Relaxed structures: Ru3Mn on amorphous Al2O3

The learned potential PET-MAD made the oxide and the electrode by melting and quenching. DFT then relaxed the atoms toward forces of 0.1 eV/Å.

A periodic stack of oxide and electrode (Al58Mn23O87Ru69), relaxed in r2SCAN:
237
Lattice="10.5 0 0 0 10.5 0 0 0 28.4334" pbc="T T T"
O 8.819 2.111 0.221
O 0.672 6.437 0.335
O 6.244 6.425 0.4
O 8.678 8.045 0.399
Al 1.454 2.743 0.456
O 8.918 5.523 0.541
Al 8.313 9.858 0.536
O 4.255 9.962 0.549
O 3.254 2.292 0.711
Al 4.588 1.091 0.827
O 0.084 3.725 1.131
Al 4.987 5.438 1.146
O 1.732 9.171 1.086
Al 7.272 7.495 1.3
O 0.863 1.216 1.429
O 3.371 6.039 1.465
O 6.837 9.13 1.583
Al 10.352 5.394 1.712
Al 9.064 2.047 1.984
O 8.453 0.359 2.059
O 5.712 1.204 2.184
O 7.736 3.184 2.523
O 5.658 4.708 2.568
Al 1.997 9.265 2.797
O 1.047 5.979 2.927
O 7.209 6.702 2.863
Al 6.808 10.351 2.855
Al 7.601 4.903 3.098
Al 2.73 6.263 3.07
Al 0.925 1.044 3.216
Al 6.336 2.399 3.339
O 9.328 5.293 3.312
O 2.647 0.304 3.432
O 10.118 2.242 3.428
O 0.383 9.789 3.486
O 2.752 7.921 3.717
O 5.961 9.203 4.103
O 3.316 5.034 4.168
O 7.116 1.077 4.285
Al 5.13 4.756 4.283
Al 6.63 7.531 4.301
O 5.027 2.957 4.401
Al 0.047 5.954 4.42
O 7.01 4.465 4.742
O 5.371 6.433 4.995
O 1.337 1.734 5.069
Al 10.479 2.85 5.06
Al 0.091 9.245 5.135
Al 2.583 0.537 5.22
O 0.506 7.482 5.221
O 0.737 4.511 5.338
O 8.004 7.719 5.291
Al 2.448 7.983 5.576
Al 5.311 9.84 5.67
O 4.226 0.767 5.829
Al 2.524 4.742 5.782
O 1.735 9.6 5.828
Al 7.911 0.991 5.875
O 8.931 2.548 5.901
O 9.257 10.124 5.897
Al 4.776 2.462 6.092
O 4.183 8.559 6.143
Al 7.627 3.769 6.247
O 2.895 6.415 6.374
O 3.57 3.617 6.549
Al 8.12 8.876 6.542
Al 4.65 6.903 6.581
O 6.823 10.132 6.564
O 6.446 2.498 6.747
O 8.161 4.998 7.314
O 5.839 6.705 7.802
O 8.396 7.948 7.969
Al 7.553 6.376 8.256
Ru 6.266 2.667 9.131
Ru 8.929 3.848 9.063
Ru 10.264 10.416 9.508
Ru 2.104 7.736 9.585
Ru 7.797 9.353 9.556
Ru 2.752 3.378 9.747
Ru 0.632 5.21 9.815
Ru 9.959 7.793 9.812
Ru 8.411 1.514 9.927
Ru 5.466 7.242 9.88
Ru 2.181 0.42 9.98
Ru 0.344 2.597 10.162
Ru 4.461 9.327 10.325
Ru 4.6 1.398 10.492
Mn 6.517 4.39 10.454
Ru 3.49 5.754 10.485
Ru 8.537 5.845 10.532
Mn 0.92 9.044 11.166
Ru 6.665 0.039 11.346
Mn 8.602 3.469 11.351
Mn 0.996 6.739 11.527
Mn 9.133 9.594 11.494
Mn 6.59 2.385 11.687
Ru 4.49 3.713 11.744
Ru 7.374 7.851 11.671
Mn 0.526 0.713 11.791
Mn 2.589 2.148 11.849
Mn 1.685 4.247 11.762
Ru 2.983 7.889 11.997
Mn 10.096 5.144 12.253
Ru 5.314 6.224 12.264
Ru 3.062 10.369 12.299
Mn 8.694 1.311 12.404
Mn 9.747 7.647 12.621
Mn 0.188 2.752 12.654
Ru 5.291 8.902 12.707
Ru 7.724 5.504 12.878
Mn 3.052 5.622 13.04
Ru 4.734 1.485 13.271
Mn 0.783 9.446 13.409
Mn 6.315 3.799 13.475
Ru 7.861 9.595 13.574
Ru 8.808 3.404 14.005
Ru 1.637 1.228 14.077
Ru 3.201 3.38 14.054
Ru 1.433 7.093 14.119
Ru 0.8 4.481 14.214
Mn 9.791 0.655 14.302
Ru 7.108 1.402 14.266
Ru 6.813 7.349 14.345
Mn 4.095 7.55 14.28
Mn 2.775 9.319 14.461
Ru 9.352 6.177 14.692
Ru 4.897 5.37 14.796
Ru 5.514 9.825 15.001
Ru 9.801 8.646 15.066
Ru 5.407 2.988 15.531
Ru 3.626 1.167 15.688
Ru 2.559 5.333 15.786
Ru 7.295 4.97 15.857
Ru 7.942 10.158 16.088
Mn 7.922 2.46 16.207
Ru 1.754 2.906 16.159
Ru 1.291 10.025 16.16
Ru 9.84 4.013 16.268
Ru 5.196 7.503 16.403
Ru 2.538 7.721 16.555
Ru 10.042 1.454 16.701
Ru 7.997 7.425 16.789
Mn 3.854 9.597 16.84
Ru 0.111 6.867 16.86
Ru 5.885 0.984 17.103
Ru 4.565 4.983 17.378
Ru 9.741 9.258 17.678
Ru 4.025 2.605 17.779
Mn 6.392 9.185 17.822
Ru 2.043 1.204 18.018
Ru 6.691 3.446 18.017
Ru 2.123 4.682 18.169
Ru 8.816 5.148 18.156
Mn 8.148 1.214 18.324
Ru 6.404 6.154 18.303
Ru 0.246 3.156 18.478
Ru 4.17 7.8 18.619
Ru 1.826 9.26 18.574
Ru 1.795 6.781 18.913
Ru 4.281 10.496 18.924
Ru 9.492 7.291 19.1
Ru 10.369 0.724 19.155
Ru 7.739 9.54 19.375
Ru 6.158 1.364 19.619
Ru 8.705 3.017 19.695
Al 6.425 5.337 20.689
O 2.01 5.947 20.854
O 9.616 7.075 21.134
O 7.733 4.286 21.292
O 4.881 4.459 21.411
O 7.725 9.269 21.568
O 6.119 1.722 21.668
O 6.657 6.857 21.712
Al 3.425 5.425 21.773
Al 0.581 6.377 21.797
Al 8.257 7.651 22.074
Al 6.781 0.123 22.206
Al 9.145 3.729 22.169
Al 5.398 3.102 22.549
O 10.488 4.853 22.595
O 3.959 6.899 22.651
Al 5.456 7.807 22.679
O 5.221 9.616 22.748
O 1.153 7.335 23.161
O 2.624 4.818 23.254
O 4.234 1.963 23.462
O 7.415 0.57 23.715
O 8.998 3.018 23.704
O 8.875 7.329 23.759
Al 4.389 0.173 23.887
O 5.894 4.078 23.901
Al 1.031 4.523 24.017
Al 2.686 6.615 24.061
O 6.23 7.312 24.194
O 2.674 0.391 24.498
Al 8.217 1.787 24.576
Al 2.853 2.2 24.592
Al 5.719 5.608 24.641
O 1.264 2.91 24.746
Al 0 7.288 24.656
O 3.031 8.233 24.983
O 1.169 5.931 25.1
Al 7.802 7.334 25.237
O 0.281 9.04 25.221
O 4.106 5.974 25.276
Al 1.958 9.553 25.409
O 5.23 0.23 25.475
O 9.57 1.08 25.572
O 7.883 9.075 25.787
O 7.087 2.183 25.921
Al 5.376 1.905 25.978
O 3.81 2.726 25.997
O 6.906 5.867 25.991
Al 0.14 2.423 26.109
Al 9.457 9.883 26.104
O 9.401 7.011 26.225
Al 4.112 7.467 26.179
Al 6.368 9.71 26.474
O 9.896 3.84 26.678
O 5.398 8.357 26.809
O 2.093 9.862 27.132
O 1.086 1.74 27.442
Al 6.503 5.227 27.531
O 3.09 7.317 27.635
Al 7.271 2.016 27.738
Al 3.782 3.285 27.716
O 7.2 0.159 27.76
O 5.369 1.976 27.828
O 7.345 3.817 27.943
Al 9.641 6.852 27.945
O 9.839 10.022 27.859
O 2.259 4.222 27.998
O 4.84 4.663 27.989
Al 9.136 3.857 28.214
Al 3.051 8.977 28.331
Al 0.931 0.115 28.373
Al 2.291 5.933 28.369

A periodic stack of oxide and electrode (Al58Mn23O87Ru69), relaxed in r2SCAN:
237
Lattice="10.5 0 0 0 10.5 0 0 0 27.6478" pbc="T T T"
O 10.322 0.644 0.069
O 7.543 2.291 0.304
O 2.72 1.499 0.464
O 7.227 7.344 0.506
O 2.624 9.564 0.669
Al 2.599 7.668 0.846
Al 8.652 0.991 0.871
O 4.488 7.705 1.081
Al 0.746 9.673 1.052
O 5.492 3.41 1.164
Al 7.302 3.992 1.152
O 0.579 2.878 1.365
Al 1.756 4.334 1.438
O 2.655 6.025 1.613
Al 2.911 0.502 1.881
O 1.073 8.042 1.872
O 0.259 5.14 2.093
Al 7.624 7.017 2.227
O 6.984 5.402 2.327
O 9.07 0.447 2.447
O 1.286 0.208 2.522
O 8.278 3.428 2.527
Al 4.535 3.115 2.62
Al 10.011 3.598 2.574
O 2.973 3.924 2.806
Al 0.411 6.723 2.821
Al 4.893 7.958 2.773
O 4.153 1.367 2.942
O 9.177 7.126 3.105
O 6.607 8.194 3.082
Al 3.07 5.645 3.265
Al 10.408 0.789 3.49
O 4.134 9.286 3.648
O 4.478 6.524 3.81
O 10.386 2.52 3.932
Al 7.309 4.359 3.905
O 5.431 3.811 4
O 1.657 6.271 4.096
Al 4.783 0.549 4.422
O 6.534 0.112 4.65
O 9.387 4.922 4.569
Al 6.821 8.903 4.727
O 7.154 5.944 4.911
Al 8.867 6.622 4.895
O 10.4 0.001 5.066
O 7.768 3.001 5.139
Al 9.514 3.336 5.266
Al 5.504 6.356 5.358
O 8.303 8.368 5.381
Al 3.798 8.782 5.445
O 5.482 8.121 5.646
O 3.663 0.002 5.712
O 5.353 1.886 5.737
Al 4.7 3.539 5.7
O 10.404 7.287 5.693
Al 7.111 1.475 5.776
Al 1.506 6.545 5.883
Al 9.883 8.982 5.875
O 3.093 2.909 6.109
O 2.736 7.722 6.234
O 4.909 5.12 6.409
O 10.444 2.765 6.591
O 8.47 0.918 6.744
Al 10.384 0.915 6.784
O 1.566 5.082 6.8
Al 3.456 1.283 6.927
Al 1.593 3.319 7.115
O 1.661 1.256 7.321
O 10.406 9.679 7.358
Ru 8.062 1.021 8.816
Ru 4.923 5.324 8.777
Ru 5.039 1.114 8.877
Ru 6.452 3.191 8.998
Ru 2.116 5.339 8.967
Ru 3.178 7.63 9
Ru 2.248 0.997 9.328
Ru 10.121 9.689 9.303
Ru 3.47 3.265 9.39
Ru 6.233 9.547 9.383
Ru 0.582 7.223 9.545
Ru 8.368 7.586 9.673
Ru 8.725 3.296 9.937
Ru 0.9 3.3 10.033
Ru 5.578 7.356 10.111
Mn 9.617 5.434 10.235
Ru 3.843 9.587 10.304
Ru 7.198 5.41 10.485
Mn 8.139 9.831 10.562
Mn 5.294 3.837 10.841
Mn 3.709 6.01 10.838
Mn 1.306 9.941 10.823
Ru 9.704 1.241 10.865
Ru 6.986 1.709 11.096
Ru 4.198 1.564 11.196
Ru 1.257 5.568 11.463
Ru 9.992 8.307 11.541
Ru 2.233 7.917 11.585
Ru 1.555 1.572 11.857
Ru 2.993 3.81 11.865
Ru 7.208 7.737 12.008
Ru 5.768 10.035 12.182
Ru 10.257 3.54 12.278
Mn 9.251 5.968 12.308
Mn 4.588 7.845 12.359
Ru 7.746 3.855 12.531
Ru 5.617 5.505 12.749
Mn 8.242 10.015 12.75
Ru 3.136 10.174 12.676
Mn 9.105 1.549 13.124
Ru 5.379 2.909 13.053
Mn 3.081 6.002 13.147
Ru 0.531 10.014 13.284
Ru 3.093 2.038 13.799
Ru 0.81 6.798 13.84
Ru 6.994 1.259 13.947
Ru 9.179 8.205 13.919
Mn 7.509 6.392 14.041
Ru 1.504 4.361 14.222
Mn 4.764 0.204 14.333
Ru 0.508 1.896 14.398
Ru 9.387 4.79 14.43
Ru 2.709 8.425 14.351
Ru 6.799 8.953 14.603
Ru 4.063 4.34 14.677
Ru 4.874 7.018 14.67
Mn 9.168 0.036 15.079
Ru 6.72 4.189 15.061
Mn 2.253 0.184 15.211
Ru 8.7 2.506 15.621
Ru 0.468 8.901 15.706
Ru 5.034 2.108 15.763
Ru 2.736 6.23 15.836
Mn 7.012 0.518 16.193
Ru 2.481 2.694 16.175
Mn 6.574 6.49 16.171
Ru 8.639 7.505 16.247
Ru 4.576 9.568 16.281
Ru 0.301 6.063 16.4
Mn 0.249 3.591 16.518
Mn 0.458 1.022 16.689
Mn 4.78 4.737 16.877
Ru 8.549 4.827 16.897
Mn 2.551 8.707 16.91
Mn 2.918 0.593 17.327
Ru 6.709 8.864 17.403
Ru 6.681 3.078 17.468
Ru 4.614 7.114 17.5
Ru 9.149 10.022 17.47
Mn 5.471 0.716 17.792
Mn 2.294 4.545 17.771
Ru 9.2 2.559 18.111
Ru 4.134 2.769 18.114
Ru 10.266 7.742 18.172
Ru 2.097 6.826 18.265
Ru 6.561 5.633 18.383
Ru 1.141 9.843 18.392
Ru 1.329 2.439 18.5
Ru 0.051 4.833 18.642
Ru 7.564 0.834 18.78
Ru 7.952 7.509 18.942
Ru 4.056 5.21 19.147
Al 2.981 0.884 19.886
O 1.998 9.985 20.365
O 4.437 1.573 20.731
O 8.031 8.215 20.814
O 7.497 0.55 20.861
O 2.048 2.196 20.922
Al 8.927 2.033 21.087
O 4.707 4.321 21.082
O 9.998 0.612 21.263
O 4.996 9.52 21.258
Al 5.733 0.543 21.369
O 9.867 3.566 21.536
Al 8.751 9.722 21.454
Al 3.642 2.962 21.553
Al 0.882 10.085 21.679
Al 7.676 6.841 21.831
O 5.853 6.875 21.912
Al 1.012 3.211 21.962
O 7.539 5.033 22.11
Al 5.755 5.148 22.17
O 10.276 8.813 22.154
O 2.359 4.319 22.279
Al 4.947 8.296 22.402
O 8.34 2.247 22.873
O 5.97 1.155 23.005
Al 8.639 4.004 23.135
O 8.234 9.87 23.167
O 1.674 10.291 23.283
O 3.977 2.721 23.372
O 8.35 7.301 23.387
O 3.526 8.196 23.494
O 0.923 2.447 23.616
Al 7.578 0.883 23.712
Al 3.42 4.366 23.678
O 5.049 5.088 23.835
Al 9.563 8.711 23.837
O 5.856 8.728 23.896
O 9.966 4.601 24.181
Al 2.034 8.78 24.175
Al 5.125 1.804 24.445
Al 0.939 0.903 24.462
O 0.58 7.894 24.584
Al 7.199 7.883 24.581
Al 0.837 3.749 24.822
O 7.632 4.186 24.774
Al 4.444 9.163 24.93
O 10.048 10.417 24.914
O 2.358 4.707 25.017
O 4.291 0.448 25.151
O 6.907 0.868 25.33
Al 6.016 4.816 25.389
O 8.514 8.478 25.613
O 6.771 6.547 25.691
O 2.793 9.213 25.72
O 5.373 3.101 25.826
O 1.8 1.349 25.909
Al 9.073 4.395 25.886
O 10.435 3.24 26.273
Al 0.518 7.341 26.267
O 9.766 6.11 26.395
O 5.525 8.775 26.384
Al 9.43 9.865 26.496
Al 2.967 5.3 26.623
O 4.698 5.731 26.635
Al 3.172 0.36 26.678
Al 6.42 10.314 26.674
Al 8.157 6.625 26.848
O 2.091 6.843 26.92
O 7.895 4.829 27.318
Al 5.543 7.232 27.304
O 0.038 8.704 27.288
Al 1.116 2.227 27.416
Al 5.795 2.332 27.411
O 5.16 0.708 27.542
O 2.269 3.977 27.476
O 7.964 10.183 27.516

A periodic stack of oxide and electrode (Al58Mn23O87Ru69), relaxed in r2SCAN:
237
Lattice="10.5 0 0 0 10.5 0 0 0 28.2084" pbc="T T T"
O 8.802 8.327 0.082
O 1.044 0.671 0.318
O 6.525 10.48 0.307
O 8.693 1.81 0.464
O 6.233 7.37 0.5
Al 6.964 5.811 0.723
Al 7.131 8.836 0.714
Al 9.897 7.111 0.8
Al 10.222 1.409 1.199
Al 2.538 1.412 1.344
Al 3.858 6.031 1.283
O 5.404 4.993 1.371
Al 2.379 8.708 1.509
Al 7.536 0.881 1.741
O 8.541 6.275 1.677
O 0.882 7.614 1.776
O 6.396 2.149 2.099
O 3.527 2.765 2.052
O 3.678 7.658 2.234
Al 5.245 3.388 2.325
O 7.432 9.564 2.327
O 2.67 10.327 2.291
O 1.003 2.086 2.361
O 2.581 5.253 2.371
O 9.268 0.875 2.616
Al 1.425 6.403 3.086
Al 8.677 5.969 3.395
Al 2.846 3.674 3.479
O 10.431 5.595 3.598
Al 10.475 1.442 3.739
O 4.592 4.141 3.854
O 7.748 4.606 3.899
Al 2.635 0.275 4.021
Al 7.381 9.061 4.005
Al 4.023 7.911 4.059
O 8.462 7.564 4.219
O 2.076 7.475 4.341
O 5.865 8.152 4.331
O 3.027 1.938 4.473
O 0.917 0.134 4.555
O 10.179 2.743 4.836
O 3.717 9.6 4.763
O 1.883 4.455 4.862
O 7.725 10.445 5.014
Al 0.099 4.489 5.057
Al 4.785 4.939 5.391
O 4.272 6.633 5.351
O 5.833 2.186 5.467
Al 7.716 4.373 5.629
Al 4.179 2.193 5.819
O 9.207 5.486 5.907
Al 8.922 7.282 5.928
Al 7.159 1.25 6.039
Al 5.884 7.312 5.96
O 6.337 5.433 6.09
Al 1.604 7.557 6.057
O 10.402 8.222 6.11
Al 0.522 9.937 6.185
O 8.188 2.785 6.431
O 3.836 3.849 6.446
Al 3.766 9.69 6.583
Al 9.925 2.392 6.652
O 7.454 7.886 6.704
O 2.085 9.151 6.717
Al 2.19 4.465 6.799
O 0.5 3.807 6.919
O 10.312 0.746 7.026
O 3.732 0.904 6.966
O 1.931 6.2 7.058
O 5.115 8.661 7.083
O 6.86 0.433 7.602
Al 6.718 9.161 7.866
Ru 3.232 1.543 8.832
Ru 0.253 4.298 9.138
Ru 2.034 6.347 9.243
Ru 7.293 1.246 9.524
Ru 2.922 3.983 9.55
Ru 4.768 5.741 9.63
Ru 8.521 9.219 9.636
Ru 0.221 10.136 9.73
Ru 0.888 1.97 9.883
Ru 10.35 7.168 9.98
Ru 4.709 8.25 9.98
Ru 7.723 6.836 10.095
Ru 5.073 2.663 10.196
Ru 8.99 2.793 10.269
Mn 3.221 0.042 10.359
Ru 2.066 8.582 10.606
Ru 6.818 4.442 10.792
Mn 9.318 5.181 10.795
Ru 5.395 0.327 10.984
Ru 1.283 4.706 11.39
Ru 8.771 0.561 11.503
Ru 7.046 8.911 11.472
Mn 4.481 4.469 11.639
Ru 3.197 6.496 11.638
Mn 1.282 0.289 11.736
Ru 2.619 2.428 11.664
Ru 5.818 6.573 11.823
Ru 10.029 8.818 11.912
Mn 7.144 2.363 11.995
Ru 0.129 2.395 12.31
Ru 4.454 8.688 12.38
Ru 0.265 6.512 12.709
Ru 8.258 6.975 12.684
Ru 8.69 4.133 12.756
Ru 4.819 2.41 12.877
Ru 3.381 0.261 12.979
Ru 1.924 8.48 13.156
Ru 6.357 0.287 13.256
Ru 6.227 4.462 13.344
Mn 0.171 0.145 13.602
Ru 3.046 4.578 13.572
Mn 8.503 9.478 13.751
Ru 8.699 1.518 13.894
Ru 6.408 8.201 13.982
Ru 0.546 4.225 14.111
Ru 4.314 6.695 14.075
Ru 2.279 2.244 14.319
Mn 10.459 8.45 14.463
Ru 6.522 2.27 14.82
Ru 9.276 6.156 14.9
Ru 1.647 6.436 14.986
Ru 3.887 9.095 15.041
Mn 4.447 0.942 15.092
Ru 1.717 10.285 15.256
Ru 8.623 3.725 15.375
Ru 6.662 5.905 15.396
Ru 0.152 2.022 15.562
Ru 4.577 3.644 15.628
Ru 6.661 10.213 15.812
Mn 7.965 8.064 15.896
Ru 9.337 10.258 15.944
Mn 2.143 4.069 16.042
Mn 5.563 7.922 16.26
Ru 3.823 5.95 16.44
Mn 0.056 5.006 16.642
Ru 10.374 7.734 16.661
Mn 8.018 1.844 16.94
Ru 2.932 1.718 17.029
Mn 5.688 1.813 17.037
Mn 6.809 3.932 16.962
Mn 2.402 8.563 16.988
Mn 4.542 10.186 17.313
Ru 8.32 6.226 17.5
Ru 0.909 0.03 17.596
Mn 0.46 2.75 17.594
Mn 5.838 6.042 17.763
Ru 1.705 6.256 17.75
Mn 6.628 8.242 18.031
Mn 4.803 3.819 18.125
Ru 9.004 3.798 18.078
Ru 8.834 9.015 18.179
Ru 4.147 7.737 18.333
Ru 6.76 0.138 18.415
Ru 2.484 3.855 18.469
Ru 9.315 1.115 18.673
Ru 0.832 8.268 18.945
Mn 6.816 2.597 18.95
Ru 2.882 9.893 19.036
Ru 4.518 1.428 19.107
Ru 1.624 1.716 19.359
Ru 6.858 4.907 19.383
Ru 3.869 5.609 19.447
Al 8.618 9.596 20.657
O 0.609 8.416 21.014
Al 8.576 1.694 21.111
O 9.873 0.253 21.256
O 7.169 3.028 21.273
O 7.119 5.67 21.323
O 2.883 9.831 21.346
O 5.002 1.064 21.442
O 3.525 6.213 21.379
O 7.478 0.218 21.527
O 1.555 1.562 21.585
Al 3.645 8.092 21.562
O 5.492 8.479 21.578
O 9.88 5.659 21.749
Al 0.995 10.088 21.651
O 8.412 8.135 21.768
Al 3.276 1.208 21.862
Al 5.561 2.727 21.946
O 3.867 3.283 21.861
Al 8.454 4.546 21.937
Al 10.046 7.373 21.913
O 9.515 2.999 21.973
Al 6.829 7.287 21.951
Al 5.934 10.166 22.076
Al 3.137 4.801 22.446
Al 0.666 2.799 22.536
O 1.422 4.407 22.833
O 3.301 7.854 23.339
O 1.085 9.817 23.408
O 0.368 7.211 23.52
Al 10.493 5.453 23.593
O 3.282 1.044 23.653
O 5.739 2.628 23.715
O 8.576 5.064 23.707
O 6.348 7.041 23.669
O 5.681 10.239 23.8
O 4.093 5.19 23.933
O 0.679 2.153 24.17
Al 4.579 6.907 24.241
Al 1.696 8.24 24.282
Al 1.771 0.562 24.495
Al 4.826 1.253 24.573
Al 7.45 6.013 24.724
Al 5.139 3.951 24.811
O 0.29 4.934 25.314
Al 5.852 9.362 25.383
O 6.237 5.067 25.468
O 2.341 9.484 25.527
O 4.121 2.731 25.569
Al 0.518 3.103 25.708
O 2.097 6.96 25.654
O 4.708 7.957 25.703
O 8.653 6.662 25.891
O 7.427 9.077 25.903
O 5.059 0.285 26.092
O 1.65 1.313 26.173
O 10.4 9.297 26.401
O 9.454 3.305 26.541
Al 8.9 8.439 26.473
Al 9.379 5.182 26.681
Al 3.166 7.973 26.672
Al 2.952 2.398 26.788
O 1.877 3.807 26.849
Al 1.681 5.649 26.829
Al 1.317 10.111 27.022
O 6.423 2.456 27.152
Al 7.99 2.982 27.545
Al 5.493 1.091 27.616
O 7.946 4.773 27.85
O 0.107 6.002 27.758
O 3.111 6.349 27.872
O 2.49 8.998 27.99
O 3.705 1.484 28.095

A periodic stack of oxide and electrode (Al58Mn23O87Ru69), relaxed in r2SCAN:
237
Lattice="10.5 0 0 0 10.5 0 0 0 27.8319" pbc="T T T"
O 8.202 0.225 0.201
Al 4.907 5.047 0.462
Al 7.633 6.985 0.609
O 8.164 2.626 0.711
O 5.398 3.289 0.66
O 5.873 6.441 0.764
O 3.195 5.197 0.968
O 3.729 8.423 1.007
O 4.572 0.655 1.097
Al 2.104 7.549 1.236
O 0.694 6.299 1.333
Al 2.931 10.118 1.296
Al 0.755 2.061 1.416
O 6.909 8.508 1.579
Al 8.479 0.877 1.799
Al 6.861 3.106 1.768
O 1.592 3.462 1.944
Al 5.252 7.91 1.927
O 1.454 9.108 1.941
O 2.126 1.068 2.041
O 8.536 6.807 2.168
O 9.897 1.791 2.515
Al 2.16 5.082 2.518
O 9.169 9.83 2.465
O 6.917 1.423 2.578
Al 5.332 0.633 2.738
O 6.708 4.426 2.82
Al 10.105 6.304 2.784
Al 8.168 8.434 2.835
O 2.676 6.819 2.855
O 5.035 9.43 3.065
Al 2.698 2.461 3.164
Al 0.256 9.364 3.247
O 3.349 4.134 3.549
O 5.327 6.962 3.581
O 4.26 1.68 3.68
O 0.63 5.185 3.7
O 10.044 7.812 3.794
Al 6.587 5.626 4.076
Al 10.343 1.714 4.205
Al 3.383 7.295 4.418
O 1.506 2.203 4.487
O 7.576 8.567 4.52
Al 5.841 8.974 4.618
O 10.499 10.493 4.607
O 8.104 6.035 4.853
O 6.006 0.251 5.04
O 2.01 8.482 4.955
O 8.97 2.183 5.23
Al 3.958 4.528 5.155
Al 9.019 7.423 5.337
Al 4.665 1.552 5.443
Al 1.056 5.197 5.424
O 2.801 5.849 5.443
O 5.638 4.959 5.482
O 4.44 8.411 5.549
Al 7.392 1.299 5.606
O 6.165 2.469 5.98
O 3.572 3.036 6.032
O 3.23 0.629 6.078
O 0.103 6.469 6.104
Al 3.097 9.403 6.121
Al 1.948 2.124 6.29
Al 9.865 10.443 6.316
O 0.799 3.746 6.408
Al 0.934 7.974 6.352
O 9.826 8.709 6.412
O 8.2 0.292 6.78
O 0.349 1.326 6.877
Al 9.753 2.912 6.922
Al 6.447 4.021 6.877
O 8.25 3.873 7.202
O 2.068 8.794 7.404
Ru 4.168 3.268 8.134
Ru 7.545 0.187 8.718
Ru 8.113 5.375 8.909
Ru 1.846 3.939 9.1
Ru 5.597 1.707 9.291
Ru 8.061 2.708 9.323
Mn 3.87 5.338 9.32
Ru 1.928 9.578 9.309
Ru 1.173 6.607 9.417
Ru 2.542 1.349 9.571
Ru 0.032 2.022 9.61
Ru 6.066 4.41 9.57
Ru 5.424 9.594 9.745
Ru 6.08 7.062 9.759
Ru 10.139 4.57 10.023
Ru 10.183 9.268 10.085
Mn 7.697 8.897 10.17
Ru 3.551 7.563 10.311
Mn 3.755 3.461 10.547
Ru 8.936 7.003 10.537
Mn 8.642 0.684 10.701
Mn 2.331 5.402 11.096
Ru 4.358 0.915 11.326
Ru 6.582 2.442 11.479
Ru 1.598 2.929 11.47
Ru 4.852 5.625 11.606
Ru 2.566 9.518 11.646
Mn 6.761 10.45 11.615
Ru 9.223 2.841 11.733
Ru 0.678 7.361 11.748
Ru 0.455 0.562 11.853
Ru 7.48 4.852 12.018
Ru 6.818 7.352 12.063
Mn 0.007 4.964 12.338
Ru 4.929 9.048 12.314
Ru 9.186 9.302 12.442
Ru 4.143 3.113 12.818
Ru 3.117 7.222 12.884
Ru 9.075 6.727 13.104
Ru 2.538 1.123 13.34
Mn 2.029 4.801 13.255
Mn 1.094 9.125 13.358
Ru 8.157 1.244 13.538
Ru 5.507 0.836 13.69
Ru 0.49 2.661 13.818
Ru 7.123 9.211 13.896
Ru 6.337 3.412 13.981
Ru 8.895 4.102 14.087
Ru 4.322 5.284 14.204
Ru 6.886 5.91 14.3
Mn 10.306 0.17 14.442
Ru 0.946 6.703 14.411
Mn 5.226 7.729 14.374
Ru 3.493 9.497 14.459
Mn 9.434 8.424 14.783
Ru 2.736 3.276 14.957
Mn 3.161 7.339 15.54
Ru 9.216 6.132 15.72
Ru 4.018 1.243 15.756
Ru 6.742 1.776 15.827
Ru 9.317 2.222 15.825
Ru 1.187 9.042 15.758
Ru 1.516 1.191 15.903
Ru 0.541 4.302 15.877
Ru 5.68 9.81 15.978
Ru 8.298 10.247 15.984
Ru 7.289 7.756 16.129
Mn 4.922 3.576 16.223
Ru 7.363 4.257 16.285
Mn 2.954 5.224 16.396
Ru 5.301 6.128 16.416
Ru 0.878 6.719 16.991
Mn 10.351 0.066 17.169
Mn 9.53 8.328 17.229
Ru 3.342 9.469 17.157
Mn 3.033 2.843 17.534
Mn 9.371 4.278 17.655
Mn 5.321 8.171 17.739
Ru 0.534 2.501 17.836
Mn 3.189 7.079 17.816
Mn 4.701 0.912 17.947
Ru 8.457 2.003 18.143
Ru 6.012 2.772 18.161
Ru 6.932 10.488 18.212
Ru 1.688 4.766 18.338
Ru 4.338 4.775 18.314
Ru 6.998 5.81 18.263
Mn 9.523 6.101 18.44
Ru 1.095 8.841 18.436
Ru 2.503 0.77 18.638
Ru 7.566 8.191 18.618
Ru 9.396 10.118 19.156
O 9.557 6.239 20.299
Al 9.95 7.979 20.651
O 2.734 0.684 20.782
O 10.34 0.569 20.854
Al 1.297 10.186 21.213
O 1.163 8.379 21.27
O 7.771 1.902 21.442
Al 9.17 4.962 21.44
O 10.178 3.468 21.625
O 7.428 4.64 21.567
Al 9.448 1.803 21.666
Al 3.571 1.897 21.729
O 4.97 3.039 21.687
O 8.882 8.489 21.896
Al 6.704 3.082 22.064
O 6.213 7.42 22.116
O 2.608 3.328 22.183
O 0.884 5.879 22.193
Al 1.118 4.151 22.428
Al 2.046 7.239 22.442
O 3.459 5.977 22.542
O 3.509 8.431 22.644
Al 4.128 4.328 22.715
Al 7.429 8.618 22.79
Al 7.215 6.034 22.882
O 1.529 10.46 23.03
O 8.985 5.709 23.067
Al 4.723 7.145 23.058
O 4.036 0.994 23.28
O 9.482 1.226 23.424
O 5.729 5.146 23.36
O 6.91 10.11 23.411
Al 3.191 9.936 23.451
O 6.603 2.351 23.825
Al 0.005 6.09 23.948
Al 7.76 0.972 23.973
O 0.705 4.378 24.116
Al 0.412 0.602 24.239
O 1.226 7.471 24.152
O 7.487 7.459 24.175
O 4.218 3.631 24.417
Al 4.95 2.029 24.451
O 4.905 6.959 24.879
Al 5.146 5.129 25.138
O 3.162 9.343 25.113
O 1.063 1.968 25.222
Al 0.324 3.563 25.58
O 9.856 6.025 25.618
Al 6.51 7.476 25.631
Al 1.567 8.485 25.609
O 8.069 0.698 25.724
O 0.653 10.044 25.653
O 6.778 5.479 25.909
O 9.102 3.355 26.048
O 4.803 1.248 26.089
Al 8.457 5.064 26.228
O 5.805 9.23 26.285
Al 4.237 9.996 26.347
O 4.221 4.837 26.649
Al 1.485 0.991 26.675
Al 7.471 9.766 26.792
O 1.041 4.567 26.895
O 7.774 7.988 26.9
Al 8.77 1.787 27.089
O 1.399 7.525 27.125
Al 0.143 6.145 27.338
O 2.731 10.383 27.344
O 2.766 2.487 27.368
Al 2.67 4.253 27.373
O 0.114 1.57 27.676
Al 4.421 1.963 27.733
O 8.858 5.73 27.808
